Relaxed crystal structures

MgScHfN3 (P3112), relaxed in r2SCAN:
{"group": "P3_112", "cell": {"a": 5.484, "c": 7.76}, "sites": [["Sc", "3a", 0.8891, 0.1109, "1/3"], ["Mg", "3a", 0.2216, 0.7784, "1/3"], ["Hf", "3a", 0.5535, 0.4465, "1/3"], ["N", "3b", 0.5663, 0.4337, "5/6"], ["N", "3b", 0.885, 0.115, "5/6"], ["N", "3b", 0.2182, 0.7818, "5/6"]]}

ScAl4N5 (P63mc), relaxed in r2SCAN:
{"group": "P6_3mc", "cell": {"a": 3.127, "c": 25.526}, "sites": [["Sc", "2a", 0, 0, 0], ["N", "2b", "1/3", "2/3", 0.0358], ["Al", "2b", "1/3", "2/3", 0.109], ["N", "2b", "2/3", "1/3", 0.1336], ["Al", "2b", "2/3", "1/3", 0.2069], ["N", "2b", "1/3", "2/3", 0.2315], ["Al", "2b", "1/3", "2/3", 0.3048], ["N", "2b", "2/3", "1/3", 0.3292], ["Al", "2b", "2/3", "1/3", 0.4024], ["N", "2b", "1/3", "2/3", 0.4295]]}

CaScHfN3 (P3112), relaxed in r2SCAN:
{"group": "P3_112", "cell": {"a": 5.694, "c": 7.965}, "sites": [["Sc", "3a", 0.8941, 0.1059, "1/3"], ["Ca", "3a", 0.2272, 0.7728, "1/3"], ["Hf", "3a", 0.56, 0.44, "1/3"], ["N", "3b", 0.5756, 0.4244, "5/6"], ["N", "3b", 0.8804, 0.1196, "5/6"], ["N", "3b", 0.2039, 0.7961, "5/6"]]}

Li4ScHf2N5 (P21/m), relaxed in r2SCAN:
{"group": "P2_1/m", "cell": {"a": 5.6, "b": 3.232, "c": 13.571, "beta": 97.91}, "sites": [["Hf", "2e", 0.1206, 0.75, 0.1023], ["Sc", "2e", 0.615, 0.25, 0.0999], ["Hf", "2e", 0.2498, 0.75, 0.5001], ["Li", "2e", 0.8275, 0.75, 0.2497], ["Li", "2e", 0.3395, 0.25, 0.2518], ["Li", "2e", 0.5308, 0.75, 0.3457], ["Li", "2e", 0.0326, 0.25, 0.3445], ["N", "2e", 0.2432, 0.25, 0.0016], ["N", "2e", 0.4738, 0.75, 0.1851], ["N", "2e", 0.9828, 0.25, 0.1853], ["N", "2e", 0.8866, 0.75, 0.4102], ["N", "2e", 0.387, 0.25, 0.4106]]}

Li4ScHf2N5 (P21/m), relaxed in r2SCAN:
{"group": "P2_1/m", "cell": {"a": 5.597, "b": 3.231, "c": 26.952, "beta": 93.96}, "sites": [["Sc", "2e", 0.7469, 0.75, -0.0001], ["Sc", "2e", 0.6172, 0.25, 0.098], ["Hf", "2e", 0.1142, 0.75, 0.099], ["Hf", "2e", 0.183, 0.75, 0.298], ["Hf", "2e", 0.6828, 0.25, 0.2978], ["Hf", "2e", 0.25, 0.75, 0.5], ["Li", "2e", 0.4803, 0.75, 0.1728], ["Li", "2e", 0.9693, 0.25, 0.1737], ["Li", "2e", 0.8253, 0.75, 0.2207], ["Li", "2e", 0.3224, 0.25, 0.2202], ["Li", "2e", 0.5422, 0.75, 0.3753], ["Li", "2e", 0.0417, 0.25, 0.3753], ["Li", "2e", 0.891, 0.75, 0.4226], ["Li", "2e", 0.3909, 0.25, 0.4226], ["N", "2e", 0.4276, 0.75, 0.0472], ["N", "2e", 0.9378, 0.25, 0.0484], ["N", "2e", 0.8023, 0.75, 0.1405], ["N", "2e", 0.2922, 0.25, 0.1405], ["N", "2e", 0.5014, 0.75, 0.253], ["N", "2e", 0.0013, 0.25, 0.2532], ["N", "2e", 0.8644, 0.75, 0.3427], ["N", "2e", 0.3645, 0.25, 0.3427], ["N", "2e", 0.5685, 0.75, 0.4552], ["N", "2e", 0.0684, 0.25, 0.4552]]}

Li4ScHf2N5 (P21/c), relaxed in r2SCAN:
{"group": "P2_1/c", "cell": {"a": 13.572, "b": 6.464, "c": 5.599, "beta": 97.88}, "sites": [["Hf", "4e", 0.1022, 0.6216, 0.1153], ["Sc", "4e", 0.1, 0.1267, 0.1175], ["Hf", "4e", 0.5009, 0.6251, 0.2498], ["Li", "4e", 0.2514, 0.6212, 0.8286], ["Li", "4e", 0.2501, 0.1294, 0.839], ["Li", "4e", 0.3454, 0.6268, 0.5281], ["Li", "4e", 0.3448, 0.1227, 0.5356], ["N", "4e", 0.0006, 0.6239, 0.7565], ["N", "4e", 0.1848, 0.6291, 0.4744], ["N", "4e", 0.1858, 0.1204, 0.4834], ["N", "4e", 0.4104, 0.6249, 0.886], ["N", "4e", 0.4103, 0.1252, 0.8877]]}
